Relaxed structures from a DFT study of an O vacancy near the interface of amorphous Al2O3 on amorphous InGa3Zn2O8

They can include metastable forms and reference structures, such as a clean host or a free molecule. Learned potentials proposed many of the starting structures, and made any amorphous part.

A periodic cell (Al52Ga30In10O157Zn20, charge +1, net moment 1 μB), relaxed in r2SCAN:
269
Lattice="11 0 0 0 11 0 0 0 25.3497" pbc="T T T"
O 7.874 9.366 0.187
Ga 8.327 3.958 0.288
O 0.298 9.914 0.282
In 2.521 3.894 0.439
O 5.574 7.19 0.62
Zn 7.546 0.306 0.656
Zn 3.609 0.66 0.699
Ga 5.534 5.239 0.947
Ga 9.591 9.097 0.923
Ga 3.455 7.353 1.01
O 3.682 5.471 1.137
O 8.963 5.517 1.102
O 5.825 3.197 1.18
O 1.534 7.742 1.186
In 0.012 6.208 1.267
O 8.979 2.851 1.607
O 3.008 2.278 1.672
Zn 10.927 2.872 1.725
O 3.307 10.068 1.72
O 0.361 0.994 1.78
Zn 1.447 9.703 1.92
O 8.989 10.557 2.106
O 6.277 0.354 2.152
O 0.807 4.468 2.306
O 9.874 7.802 2.317
Ga 6.041 2.096 2.607
O 6.008 5.526 2.776
Zn 8.305 6.398 2.757
O 3.957 7.802 2.79
O 7.255 8.004 3.046
Ga 10.273 0.371 3.174
Zn 8.719 3.627 3.331
Ga 5.64 7.289 3.39
In 7.295 10.021 3.446
Ga 2.828 2.009 3.461
Ga 3.87 9.848 3.452
O 0.38 9.832 3.608
O 4.651 2.549 3.848
O 0.957 6.727 3.836
Zn 4.787 4.587 3.91
O 7.265 2.437 3.953
Ga 10.707 8.07 3.962
O 2.873 0.33 4.116
Ga 1.277 4.819 4.066
O 9.983 1.895 4.251
O 8.722 5.242 4.289
Zn 2.796 7.141 4.332
O 5.441 9.748 4.393
O 1.748 2.955 4.564
O 3.113 5.223 4.673
O 8.69 10.685 4.9
O 2.99 8.903 5.058
Zn 1.622 10.318 5.131
Ga 8.305 1.516 5.234
O 5.209 7.211 5.211
Ga 5.499 2.447 5.55
O 5.905 4.266 5.622
O 10.038 7.995 5.641
Zn 10.71 2.923 5.835
O 0.52 4.721 5.807
Ga 4.668 8.854 6
O 6.652 1.134 6.127
In 7.822 4.999 6.207
O 8.758 2.88 6.505
In 2.446 3.893 6.527
Zn 4.821 5.842 6.457
Zn 10.744 6.329 6.605
O 4.032 2.43 6.702
In 9.099 9.55 6.681
O 0.595 10.301 6.716
O 4.574 10.433 7.035
O 7.072 9.123 7.209
O 0.954 2.469 7.404
Ga 6.366 10.81 7.438
O 9.178 5.768 7.508
O 1.293 7.074 7.522
Zn 1.58 0.634 7.668
O 6.327 5.975 7.705
O 3.619 5.114 7.78
O 4.24 8.027 7.833
Ga 0.844 8.778 7.821
O 8.754 0.24 8.054
Ga 4.439 1.898 8.404
In 8.029 2.238 8.493
O 10.091 8.922 8.532
O 6.117 1.179 8.727
Zn 2.863 6.731 8.674
Ga 3.884 9.767 8.71
In 6.202 7.813 8.807
O 3.127 0.726 8.875
Ga 5.505 4.82 9.02
O 2.063 9.433 8.991
Ga 0.358 2.699 9.165
O 7.17 3.996 9.217
Zn 8.827 5.123 9.271
O 9.67 3.226 9.556
O 4.504 3.277 9.625
O 0.212 0.852 9.697
O 5.508 9.712 9.686
Ga 9.562 10.886 9.742
O 1.579 3.932 9.811
Ga 9.516 7.9 9.964
O 5.018 6.273 10.1
O 7.784 7.312 10.071
Zn 1.863 0.002 10.326
O 10.154 6.24 10.361
Zn 6.285 0.295 10.612
O 8.214 0.992 10.572
Ga 3.065 3.284 10.735
O 2.319 6.856 10.738
O 9.787 9.469 11.03
In 0.794 5.366 11.203
O 3.007 9.855 11.356
O 2.418 1.727 11.485
In 9.16 2.586 11.642
Zn 7.732 6.264 11.735
Ga 4.223 6.317 11.758
Ga 2.209 8.349 11.919
O 3.463 4.566 12.028
O 5.298 1.181 12.105
O 8.244 4.463 12.146
O 0.02 3.496 12.151
Zn 3.647 0.262 12.509
Ga 1.024 1.6 12.752
O 5.945 6.58 12.775
O 10.254 1.069 12.868
Ga 9.818 9.088 12.856
O 3.484 7.534 13.027
O 8.414 7.833 12.954
O 0.619 8.338 12.998
O 0.779 5.651 13.321
Ga 6.118 2.099 13.431
O 1.919 0.108 13.5
O 7.985 2.204 13.646
Ga 6.712 8.243 13.573
Zn 3.488 3.874 13.759
O 5.967 3.926 13.787
Al 7.972 4.083 13.839
O 6.459 10.017 13.761
Al 0.233 4.089 13.897
O 1.556 2.843 14.016
Al 0.749 7.092 14.286
Al 5.821 5.66 14.459
O 9.666 9.967 14.473
Ga 9.451 0.907 14.587
O 9.61 4.115 14.64
O 7.588 5.624 14.724
O 4.072 5.666 14.833
Al 3.709 7.506 14.864
O 5.519 1.488 15.129
O 5.796 7.511 15.147
O 3.36 9.321 15.108
Al 1.992 10.494 15.114
Al 6.419 10.923 15.247
O 10.348 7.281 15.314
O 2.072 6.883 15.387
O 3.294 3.446 15.656
Al 8.827 6.447 15.67
O 10.605 1.934 15.808
Al 1.536 2.517 15.848
O 0.856 4.31 15.846
O 8.045 0.349 15.861
Al 2.556 5.184 15.9
Al 9.963 8.963 15.986
O 0.689 9.663 16.042
O 2.317 0.941 16.067
O 8.241 8.095 16.14
Al 4.853 2.812 16.265
Al 9.863 3.568 16.381
O 5.731 9.852 16.465
O 5.844 4.213 16.623
Al 6.564 8.288 16.673
Al 4.067 9.393 16.733
O 8.202 2.819 16.841
O 8.865 5.245 16.984
O 4.117 7.675 17.035
Al 8.037 1.185 17.425
Al 7.364 4.254 17.41
O 2.582 5.336 17.642
O 4.368 1.955 17.698
O 2.955 10.209 17.701
O 1.603 2.589 17.781
Al 1.207 9.639 17.763
Al 2.751 1.045 17.928
Al 2.909 7.003 18.143
O 10.219 9.105 18.081
O 10.391 3.505 18.162
O 6.601 0.637 18.276
Al 1.176 4.393 18.346
O 1.456 7.986 18.267
O 9.448 0.848 18.429
O 6.861 8.502 18.399
Al 0.006 1.837 18.534
O 0.062 5.794 18.497
O 0.943 0.213 18.58
Al 9.419 5.127 18.984
Al 10.813 7.467 19.005
O 7.633 4.556 19.109
Al 5.183 1.574 19.242
O 9.016 6.939 19.334
Al 6.419 10.117 19.307
Al 9.578 10.304 19.309
O 3.417 0.94 19.696
Al 7.402 7.414 19.719
O 4.821 9.3 19.676
O 3.477 6.79 19.782
O 5.988 6.342 19.937
O 1.86 4.305 20.078
O 8.044 10.086 20.118
O 0.538 1.91 20.243
O 6.047 2.824 20.197
Al 6.265 4.624 20.443
Al 1.096 0.16 20.467
O 5.739 0.396 20.549
Al 4.898 7.715 20.545
O 2.191 9.724 20.595
O 9.913 4.715 20.659
O 0.306 7.467 20.706
Al 3.868 10.462 20.677
Al 3.004 5.467 20.834
O 10.526 10.341 20.762
Al 1.375 3.031 21.249
O 6.741 8.262 21.223
O 4.435 4.558 21.33
Al 6.684 1.675 21.558
Al 0.165 5.803 21.573
Al 1.831 8.155 21.555
Al 7.745 9.597 21.834
O 3.754 8.209 21.869
O 8.364 2.354 21.963
O 7.289 4.902 21.971
O 1.923 6.258 21.983
Al 8.96 4.228 22.083
O 2.767 2.466 22.243
O 1.104 0.43 22.255
O 0.496 3.982 22.413
O 3.982 10.932 22.475
Al 10.725 10.224 22.604
O 7.03 0.033 22.664
Al 4.231 3.389 22.651
O 9.204 9.082 22.707
O 9.861 5.986 22.802
O 5.709 2.433 22.852
Al 2.569 0.845 23.046
O 0.92 8.86 23.037
O 5.081 6.339 23.309
Al 6.666 5.76 23.403
Al 9.342 7.478 23.545
Al 4.286 7.843 23.488
Al 5.436 10.791 23.512
Al 8.829 1.793 23.595
O 10.092 0.567 23.901
O 9.338 3.62 23.93
O 7.658 7.119 23.984
O 5.527 9.081 23.978
Al 0.114 3.993 24.096
O 4.113 3.477 24.418
O 2.973 8.022 24.627
O 2.174 0.571 24.701
O 7.582 1.905 24.845
Al 5.762 2.564 24.758
O 6.721 4.605 24.801
Al 1.144 8.412 24.788
O 5.184 0.823 24.909
O 0.978 5.202 24.997
O 10.358 7.723 24.975
Al 6.673 8.194 25.03
O 0.588 2.625 25.108
Al 0.482 0.768 25.273

A periodic cell (Al52Ga30In10O157Zn20), relaxed in r2SCAN:
269
Lattice="11 0 0 0 11 0 0 0 25.3497" pbc="T T T"
O 7.878 9.373 0.173
Ga 8.328 3.976 0.286
O 0.298 9.918 0.272
In 2.513 3.898 0.452
O 5.562 7.19 0.594
Zn 7.57 0.32 0.668
Zn 3.608 0.66 0.706
Ga 5.526 5.241 0.949
Ga 9.591 9.101 0.919
Ga 3.453 7.363 1.009
O 3.675 5.48 1.129
O 8.968 5.532 1.089
O 5.819 3.202 1.175
O 1.533 7.751 1.179
In 0.02 6.212 1.278
O 8.976 2.86 1.592
O 3.008 2.276 1.67
Zn 10.921 2.863 1.74
O 3.308 10.054 1.706
O 0.356 0.986 1.785
Zn 1.441 9.719 1.922
O 6.276 0.36 2.142
O 8.99 10.567 2.09
O 0.825 4.458 2.29
O 9.873 7.81 2.31
Ga 6.04 2.101 2.606
O 6.005 5.532 2.77
Zn 8.303 6.406 2.751
O 3.96 7.8 2.788
O 7.246 8.016 3.005
Ga 10.261 0.366 3.195
Zn 8.733 3.626 3.333
Ga 5.643 7.295 3.397
Ga 3.868 9.838 3.444
In 7.295 10.029 3.443
Ga 2.832 2.009 3.463
O 0.382 9.83 3.608
O 4.652 2.549 3.847
O 0.956 6.723 3.799
O 7.272 2.446 3.936
Zn 4.793 4.59 3.918
Ga 10.708 8.068 3.959
O 2.87 0.322 4.098
Ga 1.281 4.814 4.058
O 9.98 1.925 4.234
O 8.721 5.253 4.276
Zn 2.79 7.141 4.332
O 5.443 9.736 4.378
O 1.749 2.956 4.558
O 3.11 5.229 4.663
O 8.722 10.701 4.867
O 2.998 8.9 5.054
Zn 1.63 10.316 5.136
Ga 8.301 1.528 5.229
O 5.225 7.206 5.214
Ga 5.487 2.444 5.559
O 5.9 4.263 5.619
O 10.032 7.988 5.632
Zn 10.7 2.933 5.841
O 0.513 4.731 5.792
Ga 4.684 8.855 6.002
O 6.646 1.117 6.095
In 7.824 5.008 6.199
O 8.745 2.89 6.502
In 2.437 3.904 6.533
Zn 4.825 5.84 6.466
Zn 10.743 6.333 6.607
O 4.016 2.428 6.701
In 9.1 9.553 6.67
O 0.597 10.3 6.718
O 4.584 10.439 7.029
O 7.064 9.116 7.18
O 0.944 2.482 7.399
Ga 6.383 10.815 7.441
O 9.178 5.772 7.511
O 1.288 7.077 7.527
Zn 1.577 0.651 7.656
O 6.335 5.966 7.71
O 3.616 5.12 7.782
O 4.246 8.029 7.822
Ga 0.843 8.784 7.833
O 8.719 0.239 8.044
Ga 4.429 1.9 8.405
In 8.025 2.255 8.501
O 10.086 8.939 8.541
O 6.113 1.193 8.716
Zn 2.866 6.74 8.671
Ga 3.888 9.772 8.699
In 6.208 7.817 8.801
O 3.12 0.72 8.874
Ga 5.512 4.822 9.036
O 2.074 9.412 9.006
Ga 0.357 2.701 9.167
O 7.174 4.006 9.271
Zn 8.83 5.13 9.273
O 9.672 3.237 9.563
O 4.501 3.279 9.628
O 0.206 0.849 9.688
O 5.511 9.718 9.676
Ga 9.553 10.884 9.731
O 1.578 3.936 9.816
Ga 9.516 7.91 9.974
O 5.011 6.283 10.098
O 7.78 7.329 10.083
Zn 1.854 10.992 10.319
O 10.144 6.246 10.382
Zn 6.284 0.302 10.606
O 8.21 0.997 10.571
Ga 3.062 3.288 10.739
O 2.326 6.861 10.756
O 9.791 9.474 11.043
In 0.792 5.37 11.206
O 3.001 9.865 11.372
O 2.411 1.732 11.493
In 9.148 2.595 11.64
Ga 4.2 6.327 11.746
Zn 7.74 6.263 11.73
Ga 2.201 8.36 11.932
O 3.461 4.569 12.038
O 5.296 1.189 12.108
O 0.013 3.501 12.16
O 8.242 4.468 12.177
Zn 3.637 0.28 12.507
Ga 1.014 1.607 12.753
O 5.942 6.59 12.768
O 10.243 1.079 12.881
Ga 9.816 9.091 12.863
O 3.481 7.54 13.039
O 8.415 7.83 12.974
O 0.62 8.344 13.026
O 0.78 5.653 13.34
Ga 6.112 2.103 13.436
O 1.907 0.117 13.511
Ga 6.707 8.255 13.561
O 7.978 2.207 13.677
Zn 3.486 3.859 13.762
O 5.963 3.929 13.807
O 6.46 10.027 13.769
Al 0.223 4.092 13.897
Al 7.965 4.081 13.863
O 1.541 2.846 14.032
Al 0.747 7.092 14.303
Al 5.815 5.678 14.429
O 9.659 9.971 14.484
Ga 9.441 0.914 14.594
O 9.609 4.129 14.66
O 7.571 5.62 14.752
O 4.076 5.668 14.846
Al 3.708 7.509 14.864
O 5.515 1.49 15.141
O 5.786 7.524 15.14
O 3.348 9.322 15.121
Al 1.98 10.495 15.118
O 10.345 7.279 15.334
Al 6.416 10.928 15.255
O 2.074 6.884 15.403
O 3.29 3.443 15.665
Al 8.82 6.447 15.68
O 10.601 1.937 15.828
O 8.041 0.347 15.876
Al 1.527 2.517 15.857
O 0.855 4.31 15.88
Al 2.562 5.183 15.907
Al 9.954 8.964 15.988
O 2.305 0.937 16.08
O 0.681 9.662 16.053
O 8.233 8.094 16.152
Al 4.845 2.803 16.279
Al 9.866 3.573 16.393
O 5.725 9.858 16.473
O 5.828 4.186 16.686
Al 6.55 8.289 16.673
Al 4.061 9.398 16.74
O 8.205 2.822 16.853
O 8.859 5.249 17.001
O 4.13 7.682 17.051
Al 8.034 1.189 17.433
Al 7.361 4.249 17.428
O 4.354 1.936 17.705
O 2.589 5.339 17.651
O 2.949 10.206 17.715
O 1.6 2.587 17.793
Al 1.201 9.637 17.771
Al 2.74 1.039 17.937
Al 2.913 7.006 18.147
O 10.219 9.105 18.097
O 10.388 3.509 18.175
O 6.599 0.641 18.284
Al 1.174 4.396 18.338
O 1.456 7.985 18.272
O 9.444 0.851 18.44
O 6.858 8.505 18.402
Al 0.001 1.84 18.54
O 0.061 5.797 18.5
O 0.938 0.215 18.586
Al 9.419 5.128 18.99
Al 10.812 7.469 19.01
O 7.638 4.553 19.126
Al 5.174 1.572 19.248
O 9.014 6.94 19.342
Al 6.416 10.118 19.309
Al 9.576 10.307 19.318
O 3.404 0.938 19.71
Al 7.4 7.417 19.719
O 4.819 9.3 19.681
O 3.478 6.793 19.788
O 5.987 6.343 19.938
O 1.856 4.308 20.077
O 8.04 10.088 20.123
O 0.533 1.913 20.25
O 6.04 2.824 20.197
Al 6.263 4.624 20.445
Al 1.096 0.164 20.473
O 5.733 0.396 20.552
Al 4.898 7.715 20.553
O 2.183 9.723 20.595
O 9.916 4.715 20.665
O 0.305 7.468 20.71
Al 3.862 10.457 20.684
Al 3.001 5.468 20.834
O 10.524 10.348 20.77
O 6.739 8.263 21.225
Al 1.373 3.036 21.251
O 4.431 4.555 21.325
Al 6.679 1.677 21.56
Al 0.165 5.804 21.579
Al 1.828 8.158 21.559
Al 7.74 9.598 21.838
O 3.751 8.223 21.871
O 8.36 2.355 21.96
O 7.286 4.904 21.972
O 1.924 6.261 21.985
Al 8.956 4.232 22.085
O 2.764 2.47 22.243
O 1.106 0.432 22.258
O 0.501 3.989 22.417
O 3.978 10.935 22.478
Al 10.723 10.229 22.61
O 7.024 0.036 22.662
Al 4.227 3.394 22.653
O 9.202 9.085 22.706
O 5.704 2.438 22.85
O 9.855 5.991 22.8
O 0.918 8.864 23.035
Al 2.569 0.852 23.051
O 5.081 6.346 23.275
Al 6.663 5.765 23.402
Al 9.34 7.482 23.548
Al 4.287 7.847 23.488
Al 5.433 10.796 23.515
Al 8.825 1.798 23.595
O 10.087 0.571 23.896
O 9.336 3.624 23.922
O 7.654 7.125 23.98
O 5.527 9.086 23.974
Al 0.113 3.994 24.1
O 4.108 3.486 24.418
O 2.97 8.024 24.619
O 2.171 0.578 24.704
O 7.574 1.905 24.836
Al 5.756 2.567 24.759
O 6.718 4.612 24.796
Al 1.142 8.415 24.788
O 5.17 0.832 24.902
O 0.974 5.208 24.994
O 10.359 7.727 24.97
Al 6.674 8.202 25.031
O 0.58 2.624 25.109
Al 0.48 0.771 25.28

A periodic cell (Al52Ga30In10O157Zn20, charge +1, net moment 1 μB), relaxed in r2SCAN:
269
Lattice="11 0 0 0 11 0 0 0 25.3497" pbc="T T T"
Ga 8.34 3.924 0.24
O 7.861 9.381 0.19
O 0.271 9.894 0.288
In 2.489 3.893 0.468
O 5.553 7.195 0.619
Zn 7.561 0.334 0.73
Zn 3.593 0.648 0.694
Ga 9.568 9.087 0.926
Ga 5.52 5.242 0.973
Ga 3.438 7.35 1.016
O 3.665 5.469 1.146
O 8.932 5.487 1.122
O 5.779 3.197 1.207
O 1.509 7.72 1.187
In 10.976 6.186 1.253
O 8.951 2.832 1.607
O 2.98 2.26 1.677
Zn 10.895 2.85 1.715
O 3.286 10.059 1.724
O 0.334 0.972 1.777
Zn 1.426 9.694 1.919
O 8.961 10.551 2.121
O 6.248 0.353 2.181
O 0.793 4.445 2.296
O 9.847 7.793 2.312
Ga 6.011 2.098 2.626
Zn 8.271 6.396 2.749
O 5.985 5.535 2.798
O 3.932 7.795 2.803
O 7.229 8.002 3.061
Ga 10.253 0.362 3.181
Zn 8.685 3.652 3.301
Ga 5.614 7.296 3.423
Ga 2.806 1.996 3.467
Ga 3.843 9.833 3.458
In 7.267 10.014 3.474
O 0.356 9.817 3.605
O 0.919 6.707 3.837
O 4.623 2.552 3.864
Zn 4.761 4.591 3.924
O 7.246 2.457 3.956
Ga 10.676 8.057 3.959
O 2.855 0.318 4.126
Ga 1.246 4.8 4.063
O 9.97 1.886 4.253
O 8.707 5.247 4.289
Zn 2.757 7.125 4.333
O 5.409 9.714 4.405
O 1.722 2.939 4.569
O 3.078 5.21 4.668
O 8.674 10.688 4.902
O 2.95 8.886 5.066
Zn 1.59 10.309 5.125
Ga 8.29 1.525 5.224
O 5.178 7.194 5.24
Ga 5.483 2.454 5.557
O 5.891 4.272 5.636
O 10.017 8.001 5.644
Zn 10.707 2.896 5.834
O 0.492 4.707 5.809
Ga 4.614 8.831 6.018
O 6.629 1.12 6.099
In 7.817 4.992 6.204
O 8.74 2.881 6.503
In 2.425 3.893 6.527
Zn 4.809 5.826 6.497
Zn 10.729 6.329 6.592
O 4.022 2.432 6.712
In 9.102 9.571 6.688
O 0.572 10.308 6.715
O 4.541 10.421 7.036
O 7.079 9.139 7.231
O 0.957 2.441 7.399
Ga 6.33 10.807 7.409
O 9.161 5.78 7.509
O 1.272 7.081 7.511
Zn 1.622 0.613 7.657
O 6.32 5.969 7.738
O 3.573 5.116 7.783
Ga 0.829 8.782 7.816
O 4.225 8.022 7.861
O 8.811 0.261 8.05
Ga 4.453 1.915 8.413
In 8.047 2.226 8.494
O 10.085 8.936 8.555
O 6.13 1.176 8.707
Zn 2.829 6.719 8.687
Ga 3.879 9.767 8.73
In 6.199 7.821 8.821
O 3.143 0.748 8.894
O 2.046 9.485 8.957
Ga 5.55 4.825 9.072
Ga 0.381 2.683 9.162
O 7.2 3.984 9.246
Zn 8.855 5.098 9.262
O 9.694 3.218 9.545
O 4.533 3.292 9.635
O 5.506 9.716 9.688
Ga 9.591 10.873 9.739
O 0.223 0.863 9.753
O 1.592 3.932 9.799
Ga 9.502 7.91 9.981
O 5.027 6.274 10.138
O 7.76 7.374 10.124
Zn 1.876 0.015 10.335
O 10.104 6.235 10.383
Zn 6.32 0.278 10.592
O 8.237 0.979 10.568
Ga 3.079 3.308 10.728
O 2.226 6.879 10.679
O 9.8 9.47 11.053
In 0.782 5.376 11.179
O 3.023 9.845 11.328
O 2.468 1.745 11.501
In 9.204 2.562 11.63
Zn 7.802 6.255 11.744
Ga 4.368 6.288 11.847
Ga 2.238 8.322 11.88
O 3.498 4.581 12.025
O 5.347 1.142 12.097
O 0.054 3.5 12.127
O 8.298 4.445 12.133
Zn 3.693 0.236 12.485
Ga 1.074 1.581 12.756
O 6.021 6.537 12.829
O 10.304 1.076 12.893
Ga 9.857 9.087 12.876
O 3.528 7.532 13.004
O 8.488 7.794 13.011
O 0.663 8.35 12.995
O 0.787 5.654 13.317
Ga 6.16 2.075 13.409
O 1.988 0.109 13.505
O 8.024 2.175 13.636
Ga 6.766 8.182 13.603
Zn 3.441 3.87 13.737
O 6.034 3.898 13.771
Al 8.004 4.064 13.813
O 6.516 9.961 13.789
Al 0.244 4.085 13.864
O 1.559 2.846 14.022
Al 0.792 7.104 14.269
O 9.697 9.979 14.493
Ga 9.48 0.912 14.604
O 9.641 4.047 14.629
Al 5.86 5.549 14.638
O 7.659 5.598 14.739
O 4.079 5.663 14.806
Al 3.752 7.509 14.861
O 5.559 1.478 15.115
O 3.441 9.329 15.116
Al 2.077 10.507 15.125
O 5.849 7.453 15.19
Al 6.461 10.905 15.25
O 10.412 7.305 15.322
O 2.106 6.898 15.375
O 3.325 3.457 15.639
Al 8.892 6.476 15.635
O 8.066 0.384 15.881
O 10.631 1.928 15.868
Al 1.561 2.535 15.851
O 0.89 4.319 15.865
Al 2.584 5.205 15.893
Al 10.031 8.984 16.003
O 0.757 9.688 16.032
O 2.377 0.98 16.057
Al 4.901 2.837 16.196
O 8.296 8.1 16.154
Al 9.897 3.565 16.384
O 5.89 4.336 16.415
O 5.795 9.836 16.481
Al 6.607 8.273 16.659
Al 4.128 9.389 16.766
O 8.967 5.235 16.938
O 8.172 2.84 16.959
O 4.132 7.668 17.023
Al 7.379 4.349 17.307
Al 8.027 1.164 17.477
O 2.67 5.337 17.639
O 4.479 2.029 17.673
O 2.994 10.258 17.664
O 1.652 2.603 17.788
Al 1.265 9.673 17.755
Al 2.834 1.089 17.908
O 10.274 9.121 18.041
O 10.416 3.515 18.17
Al 2.964 7.011 18.163
O 6.627 0.54 18.341
Al 1.282 4.383 18.347
O 1.52 8.017 18.261
O 9.472 0.846 18.437
O 6.786 8.252 18.404
Al 0.03 1.833 18.518
O 0.194 5.794 18.495
O 0.972 0.229 18.586
Al 9.563 5.132 18.913
O 7.481 4.988 18.954
Al 10.888 7.484 18.967
Al 5.283 1.543 19.21
O 9.127 6.934 19.212
Al 7.408 6.875 19.315
Al 9.608 10.285 19.291
Al 6.428 9.97 19.505
O 3.521 0.983 19.65
O 4.729 9.355 19.584
O 3.544 6.794 19.798
O 6.139 2.898 20.119
O 1.898 4.301 20.091
O 8.106 10.039 20.108
O 0.545 1.924 20.236
O 6.007 6.422 20.275
Al 1.062 0.177 20.48
O 5.811 0.442 20.625
Al 6.136 4.66 20.607
O 9.845 4.718 20.624
Al 4.923 7.844 20.619
O 2.183 9.778 20.594
O 0.325 7.495 20.678
Al 3.852 10.505 20.66
O 10.527 10.332 20.763
Al 3.006 5.5 20.855
Al 1.35 3.049 21.261
O 6.404 8.72 21.297
O 4.406 4.526 21.365
Al 6.692 1.785 21.512
Al 0.134 5.833 21.551
Al 1.82 8.183 21.563
Al 7.757 9.637 21.834
O 3.683 8.25 21.891
O 8.369 2.352 21.962
O 7.272 4.85 22.03
O 1.894 6.26 21.98
Al 8.977 4.212 22.135
O 1.075 0.435 22.269
O 2.72 2.464 22.27
O 0.418 3.991 22.391
O 3.99 10.968 22.464
Al 10.714 10.202 22.605
Al 4.183 3.361 22.689
O 9.825 6.04 22.734
O 9.188 9.065 22.694
O 7.205 0.142 22.788
O 5.693 2.448 22.833
O 0.906 8.857 23.042
Al 2.546 0.827 23.06
O 5.078 6.39 23.284
Al 6.644 5.758 23.439
Al 8.569 1.431 23.491
Al 9.314 7.48 23.545
Al 4.276 7.892 23.495
Al 5.459 10.835 23.5
O 10.029 0.483 23.885
O 9.303 3.735 23.946
O 7.632 7.129 23.993
O 5.504 9.137 24.018
Al 0.071 3.951 24.096
O 4.085 3.474 24.438
O 2.958 8.027 24.638
O 2.145 0.533 24.708
Al 5.743 2.594 24.787
O 6.671 4.594 24.825
Al 1.125 8.397 24.794
O 5.158 0.856 24.895
O 7.559 1.916 24.867
O 0.952 5.165 24.99
O 10.337 7.706 24.972
Al 6.65 8.216 25.039
O 0.553 2.583 25.094
Al 0.444 0.744 25.266
